Relaxed structures: MnTi on amorphous HfO2

The learned potential PET-MAD made the oxide and the electrode by melting and quenching. DFT then relaxed the atoms toward forces of 0.1 eV/Å.

A periodic stack of oxide and electrode (Hf42Mn41O84Ti41), relaxed in r2SCAN:
208
Lattice="10.5 0 0 0 10.5 0 0 0 25.2104" pbc="T T T"
O 8.716 2.996 0.289
Hf 3.75 5.65 0.274
Hf 5.208 0.106 0.511
O 1.046 2.08 0.843
Hf 6.714 6.979 1.033
O 6.709 9.18 1.012
O 0.135 7.757 1.17
O 8.909 0.615 1.482
O 0.508 4.66 1.593
O 5.363 5.608 1.627
O 3.243 4.087 1.667
O 2.953 6.68 1.862
O 4.372 9.319 2.033
Hf 10.294 9.627 2.004
O 8.385 6.397 2.156
O 5.568 1.094 2.286
O 1.681 9.668 2.276
Hf 1.731 3.091 2.547
Hf 10.392 6.295 2.555
O 6.36 7.553 2.973
Hf 8.816 1.837 3.083
Hf 2.938 8.372 3.114
Hf 6.252 9.566 3.108
Hf 4.062 5.207 3.242
O 9.197 8.538 3.34
O 2.591 1.517 3.498
O 10.432 2.996 3.554
O 7.674 0.417 3.862
O 10.246 0.463 3.875
O 5.235 3.696 3.9
O 1.154 7.198 3.913
Hf 4.582 1.731 3.985
O 2.452 4.278 4.158
O 9.444 5.576 4.247
Hf 7.895 6.969 4.195
O 7.965 3.204 4.293
O 4.092 6.916 4.348
O 4.905 10.266 4.519
O 7.087 8.803 4.985
O 2.411 9.212 4.982
Hf 8.985 9.726 5.11
Hf 1.639 0.61 5.279
Hf 9.782 3.901 5.312
O 6.592 5.884 5.35
O 5.84 1.888 5.632
Hf 6.484 3.792 5.667
O 9.295 7.699 5.846
O 3.193 1.875 5.895
Hf 1.136 7.723 5.92
O 0.615 2.417 6.13
O 0.287 9.719 6.08
Hf 2.401 3.839 6.337
O 0.676 5.135 6.257
Hf 4.858 6.749 6.275
Hf 6.066 10.432 6.253
O 4.479 4.54 6.398
O 8.035 0.312 6.55
O 8.314 3.809 6.713
O 2.86 6.924 6.714
O 5.454 8.529 6.974
Ti 8.936 7.384 7.762
Mn 3.237 1.669 7.851
Mn 0.285 9.818 8.032
Ti 0.702 1.895 8.22
Ti 0.322 5.216 8.216
Ti 4.486 3.888 8.36
Ti 8.425 0.292 8.469
Mn 4.999 0.973 8.698
Ti 8.213 3.606 8.684
Ti 2.791 6.673 8.673
Ti 5.802 9.064 8.824
Mn 0.516 7.687 9.149
Ti 2.637 10.07 9.101
Mn 2.093 3.885 9.192
Ti 6.107 6.263 9.421
Mn 8.625 8.739 9.574
Mn 6.215 4.028 10.036
Mn 0.178 10.118 10.02
Mn 10.225 3.728 10.192
Ti 8.746 5.93 10.284
Ti 6.529 1.633 10.381
Mn 1.01 5.904 10.437
Mn 4.391 7.689 10.374
Mn 9.207 1.62 10.516
Mn 1.099 1.834 10.637
Ti 3.615 2.27 10.56
Ti 3.887 5.182 10.925
Mn 2.312 8.201 10.905
Ti 4.641 10.093 11.152
Mn 8.3 10.206 11.158
Mn 7.986 3.718 11.351
Mn 2.332 10.443 11.543
Mn 1.58 3.948 11.626
Ti 10.11 7.937 11.624
Ti 6.945 8.155 11.557
Mn 6.322 5.804 11.979
Mn 5.595 3.467 12.213
Mn 10.071 5.208 12.347
Ti 0.087 0.15 12.513
Ti 9.872 2.721 12.731
Ti 2.025 6.251 12.657
Mn 4.441 1.583 12.818
Mn 1.994 2.008 12.843
Mn 8.424 6.345 12.937
Ti 4.41 7.704 12.935
Ti 7.242 1.403 13.087
Mn 3.375 3.764 13.169
Mn 1.206 8.549 13.185
Mn 5.928 9.714 13.253
Mn 4.836 5.34 13.757
Ti 8.695 9.23 13.781
Ti 2.923 10.083 13.79
Ti 7.553 4.075 13.91
Mn 10.487 6.946 14.215
Ti 6.797 7.155 14.343
Ti 0.996 4.279 14.364
Mn 8.952 1.268 14.681
Mn 5.346 3.202 14.686
Mn 5.066 0.637 14.803
Ti 0.715 1.306 14.963
Mn 4.834 8.767 15.233
Ti 3.221 2.083 15.259
Mn 8.916 5.478 15.38
Ti 2.487 7.25 15.355
Mn 7.007 9.817 15.384
Mn 8.814 7.663 15.647
Ti 0.5 9.093 15.564
Mn 4.772 6.71 15.73
Mn 3.312 4.7 15.785
Ti 6.704 1.919 16.141
Ti 9.537 3.253 16.118
Ti 6.337 4.96 16.189
Mn 2.841 9.995 16.172
Mn 1.638 3.522 16.561
Ti 8.744 10.257 16.63
Ti 0.378 5.838 16.8
Ti 6.901 7.863 17.14
Ti 4.934 10.358 17.111
Ti 1.909 1.219 17.61
Mn 4.221 8.034 17.666
Ti 3.146 5.954 17.769
Hf 4.192 3.116 17.925
Ti 2.075 8.719 17.865
O 5.718 1.615 18.071
O 8.411 10.363 18.608
O 5.719 9.15 18.741
O 0.167 5.535 18.836
O 7.473 6.976 19.01
Hf 1.119 3.714 19.063
O 3.045 4.515 19.224
O 2.922 1.79 19.283
O 4.64 6.83 19.261
Hf 6.651 0.393 19.377
Hf 10.175 0.015 19.463
O 10.446 2.019 19.632
O 1.649 9.862 19.651
Hf 9.153 6.257 19.925
O 5.505 4.126 19.971
O 9.922 8.405 20.149
Hf 6.208 7.812 20.318
O 8.669 4.326 20.56
O 7.495 1.679 20.682
Hf 4.146 5.48 20.697
Hf 3.119 0.451 20.837
O 5.069 0.527 20.865
Hf 1.412 8.05 20.877
Hf 6.907 3.522 21.138
O 2.331 6.331 21.13
O 7.114 9.539 21.112
O 1.009 3.593 21.279
O 9.778 0.328 21.424
O 7.934 7.103 21.58
O 3.114 9.009 21.598
Hf 9.858 2.434 21.704
O 10.386 6.32 21.66
O 5.051 7.059 21.858
Hf 9.009 8.918 22.114
O 3.456 4.339 22.224
Hf 6.494 0.621 22.577
O 2.611 1.284 22.61
O 5.567 2.508 22.621
Hf 1.421 5.108 22.565
O 0.577 8.793 22.554
O 7.065 4.725 22.717
O 8.066 2.258 22.985
O 9.86 4.111 23.091
Hf 8.771 5.924 23.2
Hf 4.028 8.191 23.344
O 8.09 10.159 23.434
Hf 3.779 2.873 23.549
O 5.193 9.872 23.637
O 0.074 1.76 23.684
O 9.154 7.807 23.844
O 2.578 6.712 23.924
O 2.067 3.905 24.248
O 0.223 5.874 24.321
Hf 6.946 3.585 24.389
O 2.482 9.249 24.426
Hf 1.728 0.656 24.519
Hf 0.726 7.92 24.45
Hf 8.871 0.999 24.708
O 4.964 4.043 24.713
O 6.627 1.367 24.818
O 5.045 7.161 24.817
O 7.653 5.531 24.932
Hf 0.127 3.731 25.026
O 3.605 1.32 25.054
O 0.03 10.021 25.083

A periodic stack of oxide and electrode (Hf42Mn41O84Ti41), relaxed in r2SCAN:
208
Lattice="10.5 0 0 0 10.5 0 0 0 24.8418" pbc="T T T"
O 0.829 0.817 0.116
Hf 5.536 2.982 0.059
O 6.746 8.722 0.105
Hf 7.632 0.035 0.211
O 4.732 1.021 0.31
O 9.324 7.73 0.271
O 7.28 1.952 0.682
Hf 2.559 7.117 0.746
O 1.175 5.501 0.872
O 4.038 3.175 1.359
O 3.679 8.905 1.382
O 9.093 10.267 1.632
O 9.676 3.204 1.725
O 4.203 6.405 1.651
O 6.849 6.612 1.72
O 6.257 4.013 1.833
Hf 5.571 8.24 1.811
O 2.57 0.71 1.888
Hf 0.257 1.338 2.005
O 1.369 8.007 2.124
O 6.247 10.229 2.082
Hf 9.806 8.052 2.298
Hf 4.53 1.299 2.448
O 9.386 6.109 2.524
Hf 0.35 4.641 2.646
Hf 7.792 3.001 2.661
Hf 4.395 4.677 2.726
Hf 2.394 9.499 3.124
O 8.074 8.395 3.205
O 1.097 2.779 3.299
O 2.382 5.148 3.353
O 9.021 1.454 3.537
O 0.658 10.445 3.47
Hf 7.679 10.372 3.614
O 6.405 1.767 3.675
Hf 7.289 6.373 3.737
O 3.921 2.818 3.796
O 5.695 7.93 3.798
O 4.12 10.347 3.791
O 8.09 4.408 4.036
O 5.496 5.327 4.265
O 0.148 7.775 4.277
O 2.971 8.181 4.612
O 0.295 4.971 4.773
Hf 1.683 6.613 4.884
Hf 2.365 3.361 4.961
O 8.904 9.915 5.235
Hf 10.35 0.959 5.277
O 6.425 10.18 5.265
Hf 4.762 8.927 5.421
O 8.291 6.837 5.455
O 1.76 1.623 5.645
Hf 5.493 1.579 5.791
O 9.587 2.758 5.938
O 2.837 5.201 5.923
Hf 9.01 4.729 6.019
Hf 9.833 8.247 6.188
O 4.059 0.202 6.322
O 4.254 3.123 6.268
O 0.778 9.834 6.263
O 5.031 7.212 6.534
O 6.942 4.954 6.604
Hf 4.911 5.164 6.571
O 1.075 7.021 6.753
Ti 7.686 10.262 6.938
Ti 2.182 0.409 7.237
Ti 7.253 7.083 7.285
Ti 9.313 2.27 7.807
Ti 1.976 5.194 7.8
Mn 10.389 10.142 8.04
Mn 6.696 1.677 8.242
Mn 4.594 10.417 8.17
Ti 4.223 2.824 8.297
Ti 4.276 7.753 8.41
Ti 7.346 4.468 8.522
Mn 9.207 5.991 8.647
Mn 1.644 3.194 8.733
Ti 0.868 7.724 8.678
Mn 8.68 8.446 8.701
Mn 6.465 9.38 8.773
Mn 3.918 5.024 9.215
Mn 10.162 4.074 9.349
Mn 8.529 0.33 9.36
Mn 2.254 9.611 9.444
Ti 0.695 1.266 9.622
Mn 3.381 1.038 9.703
Mn 5.985 0.985 9.989
Mn 8.365 2.47 10.063
Ti 6.506 6.863 10.12
Mn 10.341 9.472 10.322
Ti 5.64 3.845 10.613
Ti 1.156 5.498 10.607
Ti 2.71 3.318 10.824
Ti 9.464 7.176 10.797
Ti 4.564 9.364 10.778
Mn 1.735 8.307 11.136
Ti 7.543 9.388 11.082
Ti 3.816 6.638 11.163
Ti 8.205 4.685 11.283
Mn 9.407 0.622 11.507
Mn 4.563 1.778 11.587
Ti 0.003 2.938 11.909
Ti 1.899 0.112 12.054
Ti 7.438 1.975 12.088
Mn 7.984 7.231 12.481
Mn 5.692 8.245 12.496
Mn 4.178 4.624 12.641
Mn 6.042 5.814 12.579
Ti 9.906 9.021 12.898
Mn 4.664 0.225 12.988
Mn 1.683 4.361 13.116
Mn 3.286 8.749 13.059
Ti 9.927 5.551 13.236
Ti 1.82 6.777 13.167
Ti 2.931 2.259 13.521
Mn 9.536 1.271 13.61
Ti 7.145 10.246 13.71
Ti 5.751 3.238 13.808
Mn 8.672 3.355 13.939
Mn 4.396 6.948 13.945
Mn 7.745 5.306 14.161
Ti 7.007 7.639 14.519
Mn 1.116 8.733 14.501
Mn 0.908 0.857 14.641
Mn 0.698 3.43 14.719
Mn 2.836 10.359 14.731
Mn 4.951 9.074 14.846
Mn 5.607 5.375 15.037
Ti 3.231 4.71 15.113
Mn 9.257 9.969 15.084
Mn 7.479 1.632 15.284
Mn 0.929 5.819 15.343
Ti 9.66 7.48 15.319
Ti 5.08 1.109 15.584
Mn 9.453 4.788 15.843
Ti 2.607 7.682 15.756
Mn 7.331 3.696 16.063
Ti 9.546 2.111 16.2
Ti 2.259 2.076 16.264
Ti 7.301 9.564 16.415
Ti 5.096 7.325 16.619
Ti 0.624 9.917 16.61
Mn 4.036 9.918 16.589
Ti 7.538 6.19 16.835
Ti 5.276 3.981 17.098
Ti 1.275 4.625 17.324
Hf 7.193 1.504 18.178
O 9.228 2.001 18.17
O 2.025 2.098 18.29
O 7.514 9.909 18.251
O 5.359 2.454 18.501
Hf 8.714 4.22 18.452
O 4.817 7.532 18.573
O 0.637 10.279 18.669
Hf 3.772 1.216 18.809
O 7.773 6.061 18.798
O 5.072 4.897 18.909
O 2.154 5.578 18.956
O 0.138 4.048 19.174
Hf 5.746 9.297 19.165
Hf 0.323 1.776 19.373
O 9.942 7.285 19.644
O 3.937 9.964 19.627
O 7.57 3.096 19.752
Hf 3.841 6.252 19.755
O 6.525 0.638 20.129
Hf 0.198 9.102 20.242
Hf 5.592 3.468 20.326
Hf 0.644 5.774 20.352
O 1.869 7.643 20.535
Hf 8.072 6.949 20.65
O 9.626 0.613 20.682
O 3.968 2.23 20.65
O 6.452 8.284 20.815
O 1.192 2.072 21.154
O 3.999 4.657 21.18
O 9.185 5.265 21.174
O 9.016 8.743 21.322
O 6.532 5.299 21.458
Hf 7.762 0.991 21.639
O 4.261 7.182 21.677
O 1.55 4.786 21.822
O 6.567 2.662 22.139
Hf 2.746 3.045 22.08
O 0.895 9.592 22.146
O 9.101 2.424 22.532
Hf 8.04 4.133 22.473
Hf 2.463 8.009 22.493
O 0.467 6.962 22.673
Hf 5.835 8.591 22.812
Hf 0.345 1.291 22.949
Hf 4.871 5.464 22.859
O 7.909 7.387 22.901
O 6.743 10.411 23.013
O 2.573 1.234 23.116
Hf 9.753 8.5 23.226
O 3.985 9.29 23.229
O 4.153 3.677 23.536
O 0.992 3.184 23.619
O 9.202 10.475 23.614
Hf 0.685 5.114 23.74
O 2.836 6.287 23.714
O 6.615 4.64 24.012
O 9.144 5.098 23.98
O 5.591 6.936 23.999
O 1.799 8.674 24.393
Hf 2.897 0.064 24.661
Hf 7.616 6.476 24.702

A periodic stack of oxide and electrode (Hf42Mn41O84Ti41), relaxed in r2SCAN:
208
Lattice="10.5 0 0 0 10.5 0 0 0 24.6968" pbc="T T T"
O 6.112 0.903 0.038
O 1.019 0.553 0.104
Hf 1.143 4.438 0.356
Hf 6.62 9.546 0.488
O 7.73 2.831 0.694
O 10.023 6.279 0.88
O 7.316 5.636 1.059
O 4.765 2.932 1.159
O 1.99 6.202 1.184
O 10.24 3.254 1.291
O 4.563 6.427 1.368
O 2.704 8.694 1.364
O 7.845 8.106 1.456
O 3.711 0.449 1.628
Hf 10.299 1.083 1.635
Hf 0.726 7.782 1.803
O 10.162 9.485 1.765
Hf 6.404 1.853 1.896
O 2.473 3.932 1.9
O 7.564 0.153 2.047
Hf 8.527 4.277 2.061
O 5.496 8.911 2.088
Hf 6.266 6.947 2.463
O 1.415 1.262 2.615
Hf 3.326 2.206 2.662
Hf 3.227 5.701 2.893
Hf 3.736 9.08 3.058
O 7.786 2.752 3.212
Hf 8.574 9.341 3.265
O 2.139 7.687 3.374
O 5.188 1.693 3.533
O 9.586 5.101 3.457
O 6.979 5.312 3.555
O 9.699 0.622 3.678
O 10.009 7.702 3.684
O 4.377 4.283 3.898
O 4.639 7.175 3.887
O 7.428 7.849 4.026
O 3.304 0.055 4.358
O 2.414 2.513 4.464
O 1.998 5.446 4.522
Hf 1.103 0.878 4.745
Hf 8.604 6.251 4.709
O 7.357 0.04 4.827
Hf 8.425 1.829 5.012
Hf 6.138 4.413 5.213
Hf 1.135 7.337 5.218
O 1.011 9.405 5.319
Hf 5.026 0.894 5.421
O 10.353 2.497 5.353
Hf 2.969 4.04 5.605
O 8.246 4.108 5.718
O 6.445 2.458 5.753
O 10.188 6.097 6.028
O 6.818 6.214 6.048
O 5.178 9.393 5.964
O 2.904 7.349 6.216
Hf 4.94 7.304 6.321
O 4.547 5.087 6.373
O 3.83 2.2 6.525
Ti 7.211 9.583 6.645
Hf 10.072 4.095 6.783
Mn 10.279 1.415 7.098
O 1.647 4.043 7.087
Ti 0.504 9.651 7.178
Ti 7.53 2.833 7.604
Ti 1.948 2.004 7.856
Mn 10.223 7.023 7.871
Ti 4.591 9.745 7.993
Ti 6.987 6.12 8.079
Ti 2.438 7.483 8.094
Ti 4.724 2.355 8.304
Mn 4.598 5.333 8.42
Ti 8.759 0.248 8.559
Mn 6.58 8.695 8.71
Mn 6.429 0.852 8.782
Mn 8.526 7.818 8.972
Ti 1.624 4.602 9.097
Mn 2.427 9.761 9.181
Ti 9.966 2.661 9.346
Mn 4.826 7.399 9.305
Mn 0.793 0.577 9.393
Mn 6.411 3.818 9.388
Ti 8.883 5.133 9.632
Mn 0.646 6.646 9.759
Mn 3.237 1.249 9.986
Ti 0.02 8.88 10.026
Mn 3.646 3.447 10.233
Mn 7.801 2.202 10.258
Mn 3.351 5.878 10.3
Mn 2.881 8.301 10.628
Mn 5.703 5.457 10.694
Mn 6.8 7.331 10.739
Ti 7.643 9.89 10.738
Ti 4.883 9.732 10.771
Mn 1.429 2.301 10.942
Mn 9.808 0.701 11.134
Ti 5.627 2.067 11.113
Mn 0.141 4.757 11.221
Ti 9.05 7.324 11.737
Mn 2.221 4.621 11.817
Mn 9.68 2.927 11.894
Ti 7.458 4.082 12
Ti 1.684 10.037 11.983
Ti 1.473 7.126 12.138
Ti 4.413 7.188 12.279
Ti 3.325 1.797 12.606
Ti 7.816 1.278 12.683
Mn 7.093 8.959 12.704
Mn 9.454 9.576 12.69
Ti 4.553 4.379 12.892
Mn 3.87 9.618 12.941
Mn 5.686 0.233 13.036
Mn 1.125 3.373 13.36
Ti 6.886 6.276 13.407
Ti 9.986 5.495 13.522
Ti 0.124 1.105 13.777
Mn 0.345 8.338 13.874
Mn 5.837 2.438 13.991
Ti 8.789 3.118 14.331
Ti 2.402 5.539 14.381
Mn 2.192 0.337 14.519
Ti 5.717 8.567 14.517
Mn 2.739 2.53 14.691
Ti 2.782 8.452 14.701
Ti 8.703 7.884 14.807
Mn 6.504 4.34 14.881
Mn 4.593 6.295 15.044
Ti 7.637 0.143 15.097
Mn 0.415 4.016 15.304
Ti 4.462 0.521 15.464
Mn 8.412 5.154 15.627
Ti 0.495 9.631 15.884
Ti 4.318 4.145 15.962
Mn 9.249 1.672 16.126
Ti 0.36 6.449 16.091
Ti 6.552 6.672 16.374
Ti 1.196 2.002 16.457
Ti 6.934 2.596 16.531
Mn 3.108 7.176 16.647
Mn 4.745 8.531 16.655
Mn 9.343 3.704 16.907
Mn 6.498 9.672 16.959
Ti 8.941 10.286 17.808
O 4.265 4.162 17.867
O 0.6 10.058 17.878
O 0.588 6.234 18.008
O 6.592 6.271 18.313
O 1.457 2.458 18.402
O 6.451 2.757 18.522
Hf 4.374 6.15 18.683
O 2.78 7.575 18.671
O 9.537 4.112 18.756
Hf 1.009 4.417 18.766
Hf 0.655 8.107 18.767
O 7.052 10.255 18.791
Hf 7.591 4.524 18.914
O 9.147 8.468 18.993
Hf 7.17 8.144 19.114
Hf 3.805 9.289 19.199
O 3.254 0.832 19.408
Hf 0.937 0.83 19.505
O 9.401 0.947 19.548
Hf 4.496 3.172 19.599
O 2.912 5.008 19.787
Hf 7.385 1.438 19.995
O 5.09 7.677 19.961
O 5.605 4.747 20.115
O 1.692 9.407 20.131
O 8.118 5.884 20.532
O 5.389 1.689 20.659
O 7.747 3.318 20.741
O 0.492 7.19 20.721
O 0.642 4.516 20.815
O 7.158 8.613 21.143
O 1.568 1.72 21.224
O 4.424 9.699 21.171
Hf 3.576 0.993 21.515
O 3.647 3.329 21.675
Hf 9.825 5.828 21.68
O 7.562 0.69 21.869
Hf 6.756 4.799 21.885
Hf 2.414 5.047 21.852
Hf 5.386 8.108 22.052
O 10.331 10.138 22.089
O 2.938 7.085 22.232
Hf 1.186 8.513 22.162
O 5.515 6.202 22.527
Hf 8.492 9.449 22.461
O 2.294 10.201 22.628
O 9.628 7.678 22.866
Hf 0.678 1.43 22.988
O 6.111 3.31 23.149
O 8.336 5.328 23.113
O 9.512 2.352 23.24
O 0.783 5.373 23.17
O 3.901 1.254 23.544
Hf 7.614 1.87 23.592
O 7.064 8.254 23.629
O 1.873 2.944 23.887
Hf 4.209 3.169 23.941
O 3.301 5.027 23.865
O 4.498 8.742 23.99
O 1.57 8.215 24.145
O 8.392 10.435 24.216
Hf 3.304 7.021 24.447
Hf 8.415 6.796 24.523
Hf 2.913 10.148 24.613

A periodic stack of oxide and electrode (Hf42Mn41O84Ti41), relaxed in r2SCAN:
208
Lattice="10.5 0 0 0 10.5 0 0 0 24.4765" pbc="T T T"
O 8.458 8.822 0.029
O 4.224 0.595 0.175
Hf 5.236 4.818 0.303
Hf 2.703 2.046 0.356
Hf 3.053 7.35 0.389
Hf 6.982 7.533 0.596
O 0.798 1.463 0.723
O 6.731 0.306 1.014
O 8.862 6.451 0.973
O 5.031 8.13 1.054
O 8.692 3.253 1.196
O 1.298 6.566 1.296
O 0.088 9.574 1.472
O 3.823 5.777 1.588
O 2.721 9.027 1.575
Hf 6.905 2.302 1.821
O 6.566 5.795 1.777
Hf 4.645 9.983 1.83
Hf 8.627 9.99 1.898
O 2.554 3.317 1.967
O 5.185 3.552 2.161
Hf 8.753 5.011 2.339
O 3.001 0.849 2.503
O 7.388 8.473 2.521
Hf 2.028 5.261 2.595
O 0.103 4.214 2.811
Hf 1.401 10.085 2.921
O 8.252 1.188 2.952
O 5.488 1.167 3.088
Hf 3.858 2.523 3.431
O 7.344 4.014 3.444
Hf 5.473 5.412 3.468
O 0.556 1.186 3.841
O 4.619 9.262 3.808
O 9.378 9.526 3.816
O 9.06 6.334 3.887
O 3.73 6.322 4.061
O 1.242 6.046 4.244
O 2.506 3.79 4.345
Hf 0.526 3.052 4.385
Hf 7.98 8.016 4.454
O 1.808 9.086 4.615
O 6.449 6.591 4.791
O 5.107 3.907 4.858
Hf 5.483 0.284 5.027
Hf 8.847 0.722 4.977
O 9.217 2.791 5.113
Hf 3.515 8.167 5.126
O 3.862 1.516 5.329
O 6.977 1.675 5.32
O 7.259 9.681 5.44
Hf 7.286 3.692 5.573
Hf 10.239 6.083 5.597
Hf 2.731 5.38 5.768
O 9.396 7.903 6.035
O 0.763 4.301 6.146
O 10.321 0.298 6.331
O 8.492 5.191 6.35
O 1.544 7.016 6.444
O 4.648 9.39 6.396
O 4.199 6.664 6.63
Hf 0.73 8.984 6.735
Ti 4.406 3.01 6.785
Ti 6.202 6.261 6.954
Mn 6.428 1.797 7.26
Ti 3.545 0.388 7.467
Ti 6.49 9.724 7.613
Ti 1.659 3.71 7.883
Ti 8.847 7.467 8.046
Ti 4.026 8.174 8.086
Ti 0.095 0.8 8.218
Ti 8.991 4.435 8.209
Ti 1.261 6.623 8.485
Ti 4 5.494 8.62
Ti 6.258 3.892 8.65
Mn 6.585 7.697 8.799
Mn 2.117 9.802 8.882
Mn 5.132 1.446 8.973
Ti 7.946 1.667 9.01
Mn 2.325 2.045 9.135
Mn 8.544 9.633 9.059
Mn 7.298 5.888 9.696
Mn 3.848 3.482 9.845
Ti 0.273 8.745 9.805
Mn 4.519 9.447 9.797
Mn 1.466 4.795 9.949
Mn 9.694 5.61 10.049
Ti 10.347 2.779 10.099
Mn 2.781 7.316 10.174
Mn 9.337 0.356 10.687
Mn 8.003 3.807 10.66
Ti 6.472 10.232 10.746
Mn 1.146 0.685 10.788
Ti 3.639 1.016 10.78
Mn 5.955 2.386 10.817
Ti 5.251 7.206 10.835
Ti 8.286 7.959 10.872
Mn 5.872 4.708 11.098
Mn 3.524 5.289 11.383
Mn 2.505 9.185 11.351
Mn 7.986 1.806 11.707
Ti 1 6.515 11.665
Ti 1.819 3.352 11.956
Mn 9.842 4.224 12.049
Mn 4.258 3.338 12.263
Mn 0.375 9.616 12.257
Mn 4.379 9.619 12.598
Ti 7.993 5.719 12.677
Mn 6.21 8.385 12.684
Mn 5.115 1.404 12.802
Ti 10.094 1.849 12.9
Ti 3.425 7.314 12.99
Ti 8.6 9.963 12.952
Ti 2.402 0.875 13.18
Ti 6.831 3.124 13.447
Ti 9.948 7.758 13.51
Ti 5.312 5.555 13.61
Mn 2.556 5.026 13.768
Mn 0.341 5.186 13.759
Mn 2.031 8.997 13.955
Ti 6.488 10.488 14.028
Mn 7.339 7.651 14.359
Mn 0.088 0.062 14.508
Ti 3.815 2.96 14.635
Mn 9.35 3.977 14.746
Mn 1.483 7.038 14.767
Mn 4.905 8.256 14.789
Mn 4.186 0.063 14.923
Ti 1.029 2.806 15.105
Mn 7.378 4.767 15.143
Mn 8.346 9.268 15.248
Mn 1.97 0.473 15.509
Ti 8.596 1.493 15.469
Mn 6.019 1.899 15.546
Mn 3.705 5.781 15.464
Ti 9.084 6.426 15.675
Mn 5.438 3.997 15.838
Ti 0.226 8.752 16.009
Ti 3.185 8.429 16.348
Ti 5.877 6.502 16.386
Ti 1.24 5.499 16.476
Ti 5.94 9.697 16.535
Ti 3.574 1.451 17.005
Ti 9.218 3.874 17.151
O 9.13 1.847 17.388
Hf 0.523 0.725 17.702
O 0.117 9.242 17.87
Hf 6.952 2.052 18.207
O 7.668 3.93 18.433
O 1.524 6.026 18.444
O 5.694 6.164 18.369
O 3.337 8.306 18.361
O 5.882 9.398 18.466
O 4.901 1.422 18.569
Hf 3.674 6.275 18.637
Hf 10.274 7.362 18.704
O 2.44 0.864 18.794
O 3.281 4.268 19.048
O 8.287 7.783 19.006
O 7.842 0.574 19.35
Hf 4.03 9.967 19.324
Hf 7.467 5.831 19.405
Hf 1.16 4.223 19.486
O 9.552 5.607 19.646
O 0.139 0.66 19.803
Hf 7.157 9.143 20.017
Hf 4.243 2.778 20.052
O 6.308 2.563 20.28
O 0.592 7.994 20.323
O 10.068 3.197 20.384
Hf 9.1 1.374 20.786
O 3.631 6.764 20.809
O 6.612 7.194 20.764
O 2.231 2.92 20.885
O 5.246 9.338 20.971
O 2.598 9.531 20.954
Hf 1.728 0.897 21.056
O 3.893 1.064 21.057
O 7.496 4.763 21.225
O 1.207 5.296 21.194
Hf 9.469 4.867 21.649
O 8.222 10.08 21.619
O 4.64 3.954 21.685
Hf 1.91 7.63 21.652
Hf 6.504 3.144 22.209
Hf 5.247 7.26 22.216
O 0.016 0.974 22.316
O 9.486 6.758 22.289
O 8.549 2.662 22.47
Hf 2.692 4.481 22.571
O 6.027 1.128 22.682
Hf 4.284 10.329 22.659
O 2.296 0.514 23.148
O 3.571 8.385 23.072
O 6.104 8.864 23.325
O 4.114 5.918 23.426
O 1.787 6.239 23.355
O 0.854 8.484 23.389
Hf 7.428 10.376 23.437
O 1.439 3.21 23.549
O 6.465 6.206 23.646
O 9.917 4.694 23.671
Hf 10.303 6.733 24.045
Hf 0.438 10.322 23.992
Hf 9.928 2.716 24.126
O 3.828 3.497 24.06
O 6.477 3.284 24.338
O 9.05 0.741 24.432
